Relaxed structures from a DFT study of these cases:
- AlCl3 adsorbed on a full inhibitor layer of butanethiol (bound by BuSH → C4H9* + S* + ½ H2; 2.7 per nm²) on bare W(110)
- the reaction AlCl3 → AlCl2* + Cl* at a full inhibitor layer of butanethiol (bound by BuSH → C4H9* + S* + ½ H2; 2.7 per nm²) on bare W(110)
- the reaction [S]* + AlCl3 → Cl* + [S]AlCl2* at a full inhibitor layer of butanethiol (bound by BuSH → C4H9* + S* + ½ H2; 2.7 per nm²) on bare W(110)
- AlCl3 adsorbed on a full inhibitor layer of butanethiol (bound by BuSH → C4H9* + S* + ½ H2; 2.7 per nm²), less one molecule per cell, on bare W(110)
- the reaction AlCl3 → AlCl2* + Cl* at a full inhibitor layer of butanethiol (bound by BuSH → C4H9* + S* + ½ H2; 2.7 per nm²), less one molecule per cell, on bare W(110)

They can include metastable forms and reference structures, such as a clean host or a free molecule. Learned potentials proposed many of the starting structures, and made any amorphous part.

A slab (AlC16Cl3H36S4W84), relaxed in r2SCAN+rVV10 with the first 42 atoms held:
144
Lattice="12.9382 0 0 -5.9863 11.47 0 0 0 25" pbc="T T F"
W 3.862 0.273 6
W 11.586 0.819 6
W 6.373 1.365 6
W 1.159 1.912 6
W 8.883 2.458 6
W 3.669 3.004 6
W -1.545 3.55 6
W 6.179 4.096 6
W 0.965 4.643 6
W 8.69 5.189 6
W 3.476 5.735 6
W -1.738 6.281 6
W 5.986 6.827 6
W 0.772 7.374 6
W 8.497 7.92 6
W 3.283 8.466 6
W -1.931 9.012 6
W 5.793 9.558 6
W 0.579 10.104 6
W -4.635 10.651 6
W 3.09 11.197 6
W 0 0 8.235
W 7.724 0.546 8.235
W 2.51 1.092 8.235
W 10.235 1.639 8.235
W 5.021 2.185 8.235
W -0.193 2.731 8.235
W 7.531 3.277 8.235
W 2.317 3.823 8.235
W 10.042 4.37 8.235
W 4.828 4.916 8.235
W -0.386 5.462 8.235
W 7.338 6.008 8.235
W 2.124 6.554 8.235
W -3.09 7.101 8.235
W 4.635 7.647 8.235
W -0.579 8.193 8.235
W 7.145 8.739 8.235
W 1.931 9.285 8.235
W -3.283 9.832 8.235
W 4.441 10.378 8.235
W -0.772 10.924 8.235
W -1.534 3.546 10.386
W 8.697 5.197 10.449
W 5.967 6.828 10.419
W 0.591 10.104 10.449
W 3.88 0.262 10.46
W 11.591 0.816 10.49
W 6.387 1.375 10.483
W 1.169 1.907 10.467
W 8.883 2.458 10.48
W 3.672 2.977 10.479
W 6.184 4.104 10.482
W 0.975 4.632 10.473
W 3.455 5.729 10.497
W -1.742 6.293 10.494
W 0.773 7.38 10.49
W 8.491 7.916 10.476
W 3.266 8.481 10.474
W -1.945 9.008 10.488
W 5.784 9.57 10.484
W -4.628 10.665 10.508
W 3.098 11.195 10.496
W 7.76 0.538 12.617
W -0.255 2.799 12.572
W 10.087 4.325 12.553
W 4.793 4.862 12.613
W -0.573 8.286 12.645
W 7.16 8.73 12.587
W -0.793 10.952 12.603
W 0.068 0.029 12.722
W 2.618 1.11 12.663
W 10.244 1.64 12.672
W 5.048 2.202 12.71
W 7.589 3.292 12.691
W -0.442 5.471 12.657
W 7.271 6.051 12.664
W 2.134 6.517 12.679
W 4.66 7.637 12.671
W 1.901 9.291 12.697
W -3.33 9.782 12.732
W 4.497 10.352 12.728
W 2.278 3.876 12.778
W -3.139 7.051 12.755
S 0.999 1.833 14.349
C 4.344 0.917 14.426
C 8.493 1.797 14.401
S 8.767 5.181 14.35
S 5.615 6.228 14.435
S -1.314 6.917 14.417
C -5.035 9.878 14.394
H 3.291 0.707 14.705
H 7.785 2.626 14.704
H 5.478 2.815 14.706
C 2.236 5.096 14.714
H 2.163 6.25 14.669
H 7.254 9.027 14.735
H -2.78 9.816 14.704
H 7.287 10.765 14.706
H -1.114 11.429 14.714
H 7.96 0.883 14.776
H 10.649 1.516 14.881
Al 3.643 8.528 14.98
H 0.187 4.556 15.242
H 3.217 5.029 15.197
C 9.734 2.026 15.278
C 4.83 2.073 15.29
H 9.975 3.089 15.289
Cl 1.579 9.411 15.275
C -3.781 9.895 15.266
Cl 4.773 10.454 15.298
H 3.965 2.682 15.569
C 1.15 4.732 15.74
H -3.783 7.818 15.816
H -3.706 10.872 15.755
H 1.418 3.773 16.198
H 6.486 1.075 16.256
C -3.73 8.79 16.316
H 0.767 6.747 16.391
C 5.63 1.699 16.531
H -1.573 8.826 16.567
C 9.555 1.571 16.73
H 6.732 3.567 16.688
H 9.213 0.535 16.764
C 0.945 5.765 16.843
Cl 3.937 7.618 16.904
H -4.628 8.877 16.937
H 11.637 1.118 17.115
H 4.989 1.072 17.162
H 8.761 2.189 17.161
H -1.155 5.338 17.175
C -2.478 8.884 17.177
C 6.077 2.937 17.296
H 1.862 5.868 17.428
C 10.84 1.743 17.525
H 11.181 2.78 17.494
H 5.218 3.55 17.581
C -0.224 5.4 17.748
H -2.454 9.826 17.731
H -2.439 8.069 17.9
H 6.615 2.67 18.207
H -0.063 4.431 18.229
H -0.365 6.143 18.535
H 10.699 1.465 18.57

A slab (AlC16Cl3H36S4W84), relaxed in r2SCAN+rVV10 with the first 42 atoms held:
144
Lattice="12.9382 0 0 -5.9863 11.47 0 0 0 25" pbc="T T F"
W 3.862 0.273 6
W 11.586 0.819 6
W 6.373 1.365 6
W 1.159 1.912 6
W 8.883 2.458 6
W 3.669 3.004 6
W -1.545 3.55 6
W 6.179 4.096 6
W 0.965 4.643 6
W 8.69 5.189 6
W 3.476 5.735 6
W -1.738 6.281 6
W 5.986 6.827 6
W 0.772 7.374 6
W 8.497 7.92 6
W 3.283 8.466 6
W -1.931 9.012 6
W 5.793 9.558 6
W 0.579 10.104 6
W -4.635 10.651 6
W 3.09 11.197 6
W 0 0 8.235
W 7.724 0.546 8.235
W 2.51 1.092 8.235
W 10.235 1.639 8.235
W 5.021 2.185 8.235
W -0.193 2.731 8.235
W 7.531 3.277 8.235
W 2.317 3.823 8.235
W 10.042 4.37 8.235
W 4.828 4.916 8.235
W -0.386 5.462 8.235
W 7.338 6.008 8.235
W 2.124 6.554 8.235
W -3.09 7.101 8.235
W 4.635 7.647 8.235
W -0.579 8.193 8.235
W 7.145 8.739 8.235
W 1.931 9.285 8.235
W -3.283 9.832 8.235
W 4.441 10.378 8.235
W -0.772 10.924 8.235
W -1.532 3.547 10.387
W 8.697 5.197 10.447
W 5.966 6.828 10.417
W 0.594 10.101 10.443
W 3.879 0.265 10.459
W 11.591 0.818 10.491
W 6.387 1.373 10.482
W 1.173 1.907 10.475
W 8.884 2.458 10.481
W 3.674 2.979 10.482
W 6.183 4.102 10.486
W 0.977 4.632 10.476
W 3.456 5.728 10.499
W -1.742 6.294 10.494
W 0.774 7.378 10.487
W 8.489 7.918 10.476
W 3.266 8.481 10.472
W -1.946 9.009 10.487
W 5.784 9.571 10.485
W -4.629 10.664 10.508
W 3.099 11.195 10.496
W 7.759 0.539 12.615
W -0.259 2.799 12.577
W 10.09 4.326 12.555
W 4.795 4.864 12.622
W -0.573 8.284 12.642
W 7.158 8.732 12.588
W -0.797 10.945 12.595
W 0.065 0.031 12.724
W 2.618 1.116 12.671
W 10.241 1.644 12.671
W 5.056 2.196 12.724
W 7.595 3.298 12.686
W -0.443 5.472 12.657
W 7.271 6.052 12.66
W 2.133 6.521 12.678
W 4.655 7.638 12.669
W 1.901 9.294 12.694
W -3.335 9.785 12.731
W 4.497 10.356 12.731
W 2.277 3.881 12.789
W -3.14 7.053 12.752
S 8.769 5.186 14.348
C 4.429 0.846 14.421
S 0.992 1.82 14.351
C 8.478 1.805 14.395
S 5.622 6.249 14.431
S -1.32 6.922 14.416
C -5.04 9.88 14.397
H 7.775 2.643 14.687
H 5.46 2.82 14.663
C 2.198 5.118 14.717
H 2.114 6.271 14.667
H 7.25 9.032 14.743
H -2.786 9.815 14.704
H 7.282 10.768 14.707
H -1.101 11.301 14.653
H 3.38 0.727 14.757
H 7.924 0.897 14.765
H 10.61 1.497 14.954
Al 3.633 8.531 14.975
H 0.142 4.589 15.22
H 3.173 5.062 15.213
C 5.099 1.908 15.275
C 9.692 2.019 15.314
H 9.944 3.079 15.336
Cl 1.568 9.41 15.27
C -3.784 9.904 15.266
Cl 4.765 10.455 15.312
H 6.029 1.517 15.698
C 1.102 4.75 15.729
H -3.707 10.885 15.746
H -3.797 7.831 15.83
H 3.299 2.884 15.875
H 1.351 3.781 16.175
C -3.736 8.806 16.324
C 4.202 2.498 16.355
H 0.723 6.755 16.418
H 5.201 4.417 16.521
H -1.579 8.818 16.57
H 9.102 0.517 16.757
C 9.425 1.561 16.751
C 0.898 5.763 16.85
Cl 3.912 7.598 16.891
H -4.633 8.903 16.946
H 3.884 1.678 17.01
H 8.586 2.159 17.129
C 4.889 3.589 17.161
H -1.202 5.328 17.165
C -2.482 8.899 17.181
H 11.483 1.147 17.275
H 1.814 5.851 17.439
C 10.646 1.749 17.637
H 10.964 2.794 17.647
H 5.776 3.202 17.669
C -0.273 5.377 17.743
H -2.445 9.851 17.718
H 4.22 3.998 17.919
H -2.453 8.097 17.919
H -0.113 4.397 18.2
H -0.417 6.1 18.548
H 10.437 1.449 18.665

A slab (C16H36S4W84), relaxed in r2SCAN+rVV10 with the first 42 atoms held:
140
Lattice="12.9382 0 0 -5.9863 11.47 0 0 0 25" pbc="T T F"
W 3.862 0.273 6
W 11.586 0.819 6
W 6.373 1.365 6
W 1.159 1.912 6
W 8.883 2.458 6
W 3.669 3.004 6
W -1.545 3.55 6
W 6.179 4.096 6
W 0.965 4.643 6
W 8.69 5.189 6
W 3.476 5.735 6
W -1.738 6.281 6
W 5.986 6.827 6
W 0.772 7.374 6
W 8.497 7.92 6
W 3.283 8.466 6
W -1.931 9.012 6
W 5.793 9.558 6
W 0.579 10.104 6
W -4.635 10.651 6
W 3.09 11.197 6
W 0 0 8.235
W 7.724 0.546 8.235
W 2.51 1.092 8.235
W 10.235 1.639 8.235
W 5.021 2.185 8.235
W -0.193 2.731 8.235
W 7.531 3.277 8.235
W 2.317 3.823 8.235
W 10.042 4.37 8.235
W 4.828 4.916 8.235
W -0.386 5.462 8.235
W 7.338 6.008 8.235
W 2.124 6.554 8.235
W -3.09 7.101 8.235
W 4.635 7.647 8.235
W -0.579 8.193 8.235
W 7.145 8.739 8.235
W 1.931 9.285 8.235
W -3.283 9.832 8.235
W 4.441 10.378 8.235
W -0.772 10.924 8.235
W -1.536 3.545 10.393
W 5.959 6.835 10.44
W 3.256 8.47 10.446
W 0.587 10.096 10.44
W 3.879 0.265 10.464
W 11.603 0.831 10.477
W 6.387 1.372 10.488
W 1.174 1.906 10.477
W 8.882 2.463 10.482
W 3.676 2.981 10.49
W 6.187 4.105 10.497
W 0.979 4.633 10.481
W 8.694 5.198 10.452
W 3.46 5.727 10.499
W -1.746 6.294 10.497
W 0.763 7.367 10.474
W 8.485 7.919 10.484
W -1.947 9.007 10.502
W 5.784 9.58 10.483
W -4.626 10.664 10.515
W 3.108 11.21 10.478
W 7.758 0.491 12.612
W -0.243 2.807 12.585
W 10.094 4.323 12.563
W 4.807 4.877 12.623
W 7.147 8.739 12.605
W 1.95 9.255 12.596
W 4.466 10.359 12.614
W -0.789 10.931 12.626
W 2.611 1.112 12.669
W 10.249 1.632 12.708
W 5.067 2.204 12.721
W 7.601 3.285 12.708
W -0.444 5.465 12.658
W 7.305 6.048 12.67
W 2.131 6.542 12.675
W 4.633 7.683 12.66
W -0.543 8.286 12.666
W -3.347 9.791 12.743
W 0.034 0.031 12.751
W 2.286 3.887 12.784
W -3.127 7.058 12.761
C 4.43 0.856 14.421
C 8.544 1.677 14.387
S 1.025 1.87 14.367
S 8.749 5.104 14.376
S 5.594 6.339 14.419
S -1.314 6.92 14.43
C -5.111 9.889 14.429
H 10.806 1.837 14.643
H 7.935 0.792 14.734
H 7.919 2.56 14.707
H 5.495 2.814 14.666
C 2.316 5.206 14.698
H 2.333 6.359 14.655
H -2.853 9.892 14.723
H 7.175 10.777 14.712
H -1.11 11.306 14.661
H 3.381 0.745 14.76
H 7.197 9.042 14.796
H 3.306 5.076 15.146
C 9.823 1.721 15.23
C 5.115 1.911 15.276
H 0.272 4.745 15.323
C -3.851 9.955 15.288
H 4.05 11.076 15.505
H 6.037 1.504 15.7
H 9.838 2.652 15.806
C 1.26 4.907 15.77
H -3.793 10.941 15.761
H 3.327 2.908 15.866
H -3.815 7.886 15.859
C 10.021 0.508 16.131
H 12.171 0.69 16.298
H 1.514 3.965 16.268
H 0.919 6.955 16.315
C -3.762 8.863 16.349
C 4.222 2.511 16.351
H 5.262 4.406 16.507
H -1.604 8.901 16.544
H 9.152 0.417 16.791
C 1.153 6.01 16.82
C 11.298 0.603 16.95
H 3.888 1.7 17.009
H -4.645 8.946 16.992
C 4.919 3.596 17.156
C -2.491 8.978 17.178
H 2.129 6.15 17.301
H -0.894 5.607 17.384
H 11.288 1.484 17.598
H 5.442 11.193 17.581
H 5.79 3.199 17.683
H -2.452 9.936 17.704
H 4.247 4.028 17.9
C 0.084 5.707 17.861
H -2.433 8.183 17.922
H 0.297 4.771 18.384
H 0.013 6.501 18.608

A slab (C16H36S4W84), relaxed in r2SCAN+rVV10 with the first 42 atoms held:
140
Lattice="12.9382 0 0 -5.9863 11.47 0 0 0 25" pbc="T T F"
W 3.862 0.273 6
W 11.586 0.819 6
W 6.373 1.365 6
W 1.159 1.912 6
W 8.883 2.458 6
W 3.669 3.004 6
W -1.545 3.55 6
W 6.179 4.096 6
W 0.965 4.643 6
W 8.69 5.189 6
W 3.476 5.735 6
W -1.738 6.281 6
W 5.986 6.827 6
W 0.772 7.374 6
W 8.497 7.92 6
W 3.283 8.466 6
W -1.931 9.012 6
W 5.793 9.558 6
W 0.579 10.104 6
W -4.635 10.651 6
W 3.09 11.197 6
W 0 0 8.235
W 7.724 0.546 8.235
W 2.51 1.092 8.235
W 10.235 1.639 8.235
W 5.021 2.185 8.235
W -0.193 2.731 8.235
W 7.531 3.277 8.235
W 2.317 3.823 8.235
W 10.042 4.37 8.235
W 4.828 4.916 8.235
W -0.386 5.462 8.235
W 7.338 6.008 8.235
W 2.124 6.554 8.235
W -3.09 7.101 8.235
W 4.635 7.647 8.235
W -0.579 8.193 8.235
W 7.145 8.739 8.235
W 1.931 9.285 8.235
W -3.283 9.832 8.235
W 4.441 10.378 8.235
W -0.772 10.924 8.235
W -1.536 3.545 10.393
W 5.959 6.835 10.439
W 3.256 8.47 10.446
W 0.587 10.097 10.441
W 3.879 0.265 10.464
W 11.604 0.831 10.477
W 6.387 1.373 10.488
W 1.174 1.906 10.477
W 8.881 2.464 10.481
W 3.676 2.981 10.49
W 6.187 4.105 10.497
W 0.979 4.634 10.479
W 8.694 5.198 10.452
W 3.46 5.727 10.5
W -1.746 6.295 10.497
W 0.763 7.367 10.474
W 8.485 7.919 10.485
W -1.947 9.007 10.502
W 5.784 9.579 10.483
W -4.626 10.664 10.515
W 3.109 11.211 10.479
W 7.759 0.494 12.614
W -0.241 2.807 12.583
W 10.093 4.322 12.564
W 4.806 4.878 12.623
W 7.148 8.737 12.605
W 1.95 9.257 12.595
W 4.466 10.36 12.611
W -0.79 10.933 12.625
W 2.609 1.115 12.668
W 10.25 1.633 12.709
W 5.064 2.204 12.721
W 7.601 3.283 12.706
W -0.444 5.466 12.658
W 7.305 6.047 12.67
W 2.13 6.542 12.675
W 4.633 7.682 12.658
W -0.542 8.286 12.665
W -3.347 9.791 12.743
W 0.035 0.032 12.752
W 2.286 3.889 12.784
W -3.127 7.058 12.762
C 4.429 0.858 14.423
C 8.541 1.684 14.392
S 1.021 1.864 14.366
S 8.752 5.11 14.377
S 5.595 6.341 14.419
S -1.313 6.92 14.43
C -5.109 9.887 14.428
H 10.807 1.842 14.635
H 7.94 0.796 14.741
H 7.911 2.563 14.71
H 5.492 2.817 14.665
C 2.31 5.205 14.699
H 2.318 6.359 14.656
H -2.85 9.893 14.723
H 7.177 10.774 14.713
H -1.109 11.309 14.663
H 3.381 0.747 14.762
H 7.202 9.039 14.796
H 3.3 5.081 15.15
C 9.823 1.743 15.228
C 5.114 1.914 15.276
H 0.267 4.732 15.315
C -3.848 9.954 15.287
H 4.055 11.104 15.551
H 6.037 1.509 15.701
H 9.843 2.688 15.782
C 1.252 4.897 15.767
H -3.792 10.94 15.761
H 3.325 2.912 15.864
H -3.81 7.884 15.857
C 10.028 0.551 16.156
H 12.179 0.752 16.306
H 1.51 3.952 16.259
H 0.902 6.939 16.327
C -3.757 8.861 16.348
C 4.22 2.516 16.351
H 5.261 4.411 16.502
H -1.599 8.904 16.538
H 9.164 0.475 16.824
C 1.135 5.99 16.825
C 11.31 0.671 16.965
H 3.887 1.705 17.009
H -4.639 8.943 16.992
C 4.918 3.603 17.153
C -2.484 8.977 17.174
H 2.106 6.128 17.315
H -0.917 5.581 17.367
H 11.297 1.564 17.596
H 5.467 11.273 17.61
H 5.789 3.207 17.681
H -2.447 9.933 17.703
H 4.246 4.036 17.896
C 0.058 5.674 17.854
H -2.423 8.179 17.915
H 0.266 4.73 18.365
H -0.019 6.456 18.611

A slab (AlC16Cl3H36S4W84), relaxed in r2SCAN+rVV10 with the first 42 atoms held:
144
Lattice="12.9382 0 0 -5.9863 11.47 0 0 0 25" pbc="T T F"
W 3.862 0.273 6
W 11.586 0.819 6
W 6.373 1.365 6
W 1.159 1.912 6
W 8.883 2.458 6
W 3.669 3.004 6
W -1.545 3.55 6
W 6.179 4.096 6
W 0.965 4.643 6
W 8.69 5.189 6
W 3.476 5.735 6
W -1.738 6.281 6
W 5.986 6.827 6
W 0.772 7.374 6
W 8.497 7.92 6
W 3.283 8.466 6
W -1.931 9.012 6
W 5.793 9.558 6
W 0.579 10.104 6
W -4.635 10.651 6
W 3.09 11.197 6
W 0 0 8.235
W 7.724 0.546 8.235
W 2.51 1.092 8.235
W 10.235 1.639 8.235
W 5.021 2.185 8.235
W -0.193 2.731 8.235
W 7.531 3.277 8.235
W 2.317 3.823 8.235
W 10.042 4.37 8.235
W 4.828 4.916 8.235
W -0.386 5.462 8.235
W 7.338 6.008 8.235
W 2.124 6.554 8.235
W -3.09 7.101 8.235
W 4.635 7.647 8.235
W -0.579 8.193 8.235
W 7.145 8.739 8.235
W 1.931 9.285 8.235
W -3.283 9.832 8.235
W 4.441 10.378 8.235
W -0.772 10.924 8.235
W -1.535 3.552 10.386
W 5.968 6.827 10.432
W 3.876 0.255 10.452
W 11.602 0.819 10.485
W 6.388 1.382 10.479
W 1.167 1.904 10.469
W 8.879 2.464 10.467
W 3.669 2.981 10.479
W 6.188 4.115 10.481
W 0.976 4.638 10.469
W 8.691 5.19 10.469
W 3.459 5.733 10.496
W -1.747 6.286 10.502
W 0.77 7.382 10.488
W 8.488 7.909 10.485
W 3.265 8.477 10.459
W -1.941 9.006 10.486
W 5.804 9.573 10.488
W 0.592 10.113 10.465
W -4.625 10.658 10.506
W 3.098 11.191 10.474
W 7.727 0.578 12.621
W 10.326 1.633 12.609
W 5.024 2.218 12.645
W -0.218 2.835 12.576
W 10.086 4.252 12.586
W 4.806 4.841 12.634
W -0.574 8.288 12.641
W 7.169 8.732 12.608
W -0.82 10.941 12.611
W 2.603 1.097 12.675
W -0.433 5.484 12.661
W 7.27 6.031 12.688
W 2.149 6.534 12.67
W 4.666 7.638 12.681
W 1.907 9.312 12.712
W -3.324 9.787 12.712
W 4.431 10.301 12.654
W 0.075 0.068 12.82
W 7.579 3.214 12.779
W 2.282 3.88 12.781
W -3.145 7.041 12.752
C 4.297 1.028 14.421
S 1.045 1.912 14.371
S 8.788 5.161 14.358
S -1.332 6.907 14.412
S 5.588 6.223 14.457
C -5.003 9.839 14.452
Cl 11.078 0.235 14.581
H 3.254 0.618 14.552
H 7.764 0.727 14.61
H 4.878 0.075 14.662
C 7.673 1.876 14.672
C 2.279 5.125 14.702
H 2.248 6.279 14.655
H -2.748 9.69 14.734
Al 3.717 8.751 14.836
H 7.268 8.995 14.775
H -5.567 10.723 14.821
H 6.693 1.944 15.134
H 3.272 5.019 15.154
H 9.686 2.441 15.33
H 0.24 4.638 15.323
Cl 1.586 9.249 15.326
C -3.727 9.804 15.306
H 5.149 2.795 15.44
C 4.447 1.977 15.638
C 8.694 2.25 15.757
H 3.48 2.476 15.766
C 1.228 4.795 15.772
H -3.796 7.721 15.831
H -3.615 10.771 15.807
H 8.384 3.204 16.196
H 1.496 3.839 16.235
C -3.728 8.684 16.345
H 9.03 0.229 16.443
H 0.834 6.808 16.4
H 5.699 0.607 16.731
H -1.578 8.687 16.657
Cl 4.655 8.831 16.75
C 8.813 1.214 16.872
C 4.836 1.254 16.924
C 1.11 5.855 16.861
H 8.297 8.785 16.942
H 4.018 0.588 17.22
C -2.5 8.731 17.242
H 2.089 6.012 17.33
H 7.847 1.112 17.379
H 10.869 1.657 17.391
H -0.913 5.358 17.444
H 6.003 2.868 17.771
H -2.481 9.651 17.833
C 9.893 1.583 17.879
C 0.071 5.477 17.908
H -2.492 7.889 17.935
C 5.159 2.23 18.046
H 9.685 2.549 18.344
H 4.309 2.883 18.259
H 0.323 4.532 18.395
H 9.973 0.836 18.67
H -0.013 6.241 18.682
H 5.42 1.707 18.968

A slab (AlC16Cl3H36S4W84), relaxed in r2SCAN+rVV10 with the first 42 atoms held:
144
Lattice="12.9382 0 0 -5.9863 11.47 0 0 0 25" pbc="T T F"
W 3.862 0.273 6
W 11.586 0.819 6
W 6.373 1.365 6
W 1.159 1.912 6
W 8.883 2.458 6
W 3.669 3.004 6
W -1.545 3.55 6
W 6.179 4.096 6
W 0.965 4.643 6
W 8.69 5.189 6
W 3.476 5.735 6
W -1.738 6.281 6
W 5.986 6.827 6
W 0.772 7.374 6
W 8.497 7.92 6
W 3.283 8.466 6
W -1.931 9.012 6
W 5.793 9.558 6
W 0.579 10.104 6
W -4.635 10.651 6
W 3.09 11.197 6
W 0 0 8.235
W 7.724 0.546 8.235
W 2.51 1.092 8.235
W 10.235 1.639 8.235
W 5.021 2.185 8.235
W -0.193 2.731 8.235
W 7.531 3.277 8.235
W 2.317 3.823 8.235
W 10.042 4.37 8.235
W 4.828 4.916 8.235
W -0.386 5.462 8.235
W 7.338 6.008 8.235
W 2.124 6.554 8.235
W -3.09 7.101 8.235
W 4.635 7.647 8.235
W -0.579 8.193 8.235
W 7.145 8.739 8.235
W 1.931 9.285 8.235
W -3.283 9.832 8.235
W 4.441 10.378 8.235
W -0.772 10.924 8.235
W -1.536 3.552 10.385
W 5.968 6.828 10.433
W 3.876 0.255 10.452
W 11.602 0.819 10.485
W 6.387 1.382 10.478
W 1.168 1.904 10.471
W 8.879 2.464 10.468
W 3.669 2.981 10.479
W 6.187 4.115 10.48
W 0.975 4.638 10.469
W 8.69 5.19 10.468
W 3.458 5.732 10.496
W -1.748 6.286 10.502
W 0.77 7.382 10.487
W 8.488 7.909 10.484
W 3.265 8.476 10.458
W -1.942 9.006 10.486
W 5.803 9.573 10.489
W 0.592 10.113 10.465
W -4.624 10.658 10.506
W 3.098 11.191 10.474
W 7.726 0.579 12.62
W 10.326 1.633 12.608
W 5.023 2.218 12.644
W -0.219 2.834 12.576
W 10.084 4.252 12.586
W 4.806 4.841 12.633
W -0.575 8.287 12.642
W 7.169 8.735 12.61
W -0.82 10.941 12.611
W 2.604 1.096 12.676
W -0.433 5.482 12.661
W 7.27 6.032 12.688
W 2.149 6.536 12.669
W 4.665 7.639 12.682
W 1.904 9.313 12.713
W -3.322 9.788 12.71
W 4.43 10.302 12.655
W 0.072 0.068 12.818
W 7.577 3.214 12.78
W 2.282 3.881 12.78
W -3.146 7.04 12.752
C 4.301 1.036 14.426
S 1.044 1.908 14.371
S 8.786 5.16 14.358
S -1.332 6.905 14.411
S 5.586 6.223 14.456
C -5.008 9.839 14.457
Cl 11.073 0.236 14.583
H 3.261 0.619 14.555
H 7.762 0.725 14.609
H 4.889 0.089 14.67
C 7.664 1.874 14.671
C 2.28 5.125 14.7
H 2.246 6.28 14.653
H -2.751 9.685 14.734
Al 3.707 8.748 14.834
H 7.269 8.988 14.775
H -5.575 10.715 14.834
H 6.683 1.934 15.133
H 3.274 5.022 15.152
H 9.675 2.436 15.336
H 0.242 4.637 15.325
Cl 1.577 9.251 15.324
C -3.728 9.802 15.307
H 5.158 2.791 15.464
C 4.434 1.987 15.643
H 3.474 2.505 15.74
C 8.681 2.25 15.759
C 1.231 4.795 15.772
H -3.8 7.721 15.837
H -3.613 10.77 15.805
H 8.371 3.207 16.193
H 1.501 3.839 16.235
C -3.729 8.686 16.348
H 0.838 6.809 16.398
H 9.01 0.232 16.454
H -1.578 8.683 16.654
H 5.651 0.631 16.792
Cl 4.638 8.82 16.752
C 8.789 1.217 16.878
C 4.768 1.264 16.942
C 1.115 5.856 16.86
H 8.298 8.789 16.948
H 3.946 0.582 17.191
C -2.498 8.734 17.242
H 2.096 6.015 17.326
H 7.818 1.118 17.376
H 10.84 1.662 17.416
H -0.906 5.359 17.45
H -2.474 9.658 17.825
C 9.86 1.588 17.895
H 5.858 2.891 17.863
C 0.079 5.481 17.91
H -2.491 7.897 17.941
C 5.011 2.237 18.086
H 4.139 2.875 18.251
H 9.646 2.555 18.357
H 0.334 4.537 18.4
H 9.932 0.841 18.688
H -0.004 6.247 18.682
H 5.227 1.715 19.019

A slab (AlC16Cl3H36S4W84), relaxed in r2SCAN+rVV10 with the first 42 atoms held:
144
Lattice="12.9382 0 0 -5.9863 11.47 0 0 0 25" pbc="T T F"
W 3.862 0.273 6
W 11.586 0.819 6
W 6.373 1.365 6
W 1.159 1.912 6
W 8.883 2.458 6
W 3.669 3.004 6
W -1.545 3.55 6
W 6.179 4.096 6
W 0.965 4.643 6
W 8.69 5.189 6
W 3.476 5.735 6
W -1.738 6.281 6
W 5.986 6.827 6
W 0.772 7.374 6
W 8.497 7.92 6
W 3.283 8.466 6
W -1.931 9.012 6
W 5.793 9.558 6
W 0.579 10.104 6
W -4.635 10.651 6
W 3.09 11.197 6
W 0 0 8.235
W 7.724 0.546 8.235
W 2.51 1.092 8.235
W 10.235 1.639 8.235
W 5.021 2.185 8.235
W -0.193 2.731 8.235
W 7.531 3.277 8.235
W 2.317 3.823 8.235
W 10.042 4.37 8.235
W 4.828 4.916 8.235
W -0.386 5.462 8.235
W 7.338 6.008 8.235
W 2.124 6.554 8.235
W -3.09 7.101 8.235
W 4.635 7.647 8.235
W -0.579 8.193 8.235
W 7.145 8.739 8.235
W 1.931 9.285 8.235
W -3.283 9.832 8.235
W 4.441 10.378 8.235
W -0.772 10.924 8.235
W -1.546 3.553 10.423
W 0.578 10.108 10.443
W 3.892 0.266 10.457
W 11.593 0.822 10.476
W 6.371 1.361 10.464
W 1.167 1.912 10.467
W 8.881 2.455 10.468
W 3.676 3.017 10.512
W 6.167 4.1 10.519
W 0.973 4.641 10.46
W 8.695 5.19 10.46
W 3.467 5.731 10.525
W -1.741 6.286 10.477
W 5.965 6.828 10.475
W 0.774 7.366 10.482
W 8.479 7.92 10.473
W 3.271 8.469 10.454
W -1.938 9.011 10.482
W 5.795 9.573 10.467
W -4.638 10.652 10.486
W 3.096 11.199 10.469
W 7.799 0.509 12.61
W 2.536 1.043 12.561
W -0.237 2.786 12.593
W 7.513 3.211 12.64
W 10.023 4.347 12.606
W -0.416 5.451 12.65
W -0.587 8.249 12.648
W 7.164 8.759 12.61
W 1.915 9.233 12.615
W 4.474 10.415 12.64
W -0.767 10.92 12.638
W 0.037 0.026 12.736
W 10.259 1.637 12.683
W 2.309 3.793 12.727
W 4.827 4.91 12.693
W 7.409 6.02 12.709
W 2.095 6.576 12.718
W -3.098 7.12 12.655
W 4.646 7.741 12.662
W -3.3 9.85 12.726
W 5.062 2.113 12.816
S 1.156 1.914 14.341
C 9.473 0.345 14.37
S -1.449 6.812 14.405
C -5.048 9.862 14.438
S 8.439 4.469 14.515
S 5.694 6.439 14.457
C 2.605 7.947 14.492
H 8.386 0.213 14.647
H 10.647 2.25 14.585
Cl 3.995 3.619 14.632
H 1.619 5.931 14.589
H -0.732 11.073 14.639
C 5.083 0.739 14.678
H 2.099 8.946 14.688
H -2.836 10.213 14.712
H 3.946 10.825 14.68
H 7.237 9.047 14.831
H -5.606 10.787 14.755
H 3.624 8.09 14.879
H 4.08 0.778 15.12
C 10.071 1.463 15.208
H 6.972 1.678 15.244
C 1.885 6.856 15.25
C -3.756 9.797 15.246
H 0.883 7.19 15.532
H -3.524 8.753 15.452
H 9.267 2.072 15.629
C 6.09 1.24 15.729
H 11.881 0.488 15.798
Al 7.171 5.637 16.005
H 3.611 5.912 16.131
H 1.047 10.829 16.212
C 11.068 1.044 16.277
H 5.627 2.069 16.267
H -0.855 2.956 16.349
H 2.257 0.18 16.366
H 1.655 4.322 16.361
C 2.624 6.261 16.441
C -3.811 10.577 16.564
C 6.544 0.19 16.741
H 10.569 0.347 16.961
C 11.616 2.244 17.035
Cl 8.187 7.171 17.035
H -1.775 10.002 17
H -4.8 10.413 17.006
C 1.841 5.123 17.081
H 2.792 7.065 17.166
H -0.318 11.231 17.229
H 8.353 1.229 17.363
Cl 6.147 4.414 17.393
H 0.871 5.469 17.447
C -2.728 10.1 17.521
H 10.817 2.768 17.565
C 7.469 0.765 17.805
H -0.572 1.942 17.767
H 2.39 4.696 17.921
H -2.975 9.119 17.925
H 6.958 1.538 18.382
H -2.593 10.79 18.355
H 1.822 11.463 18.499
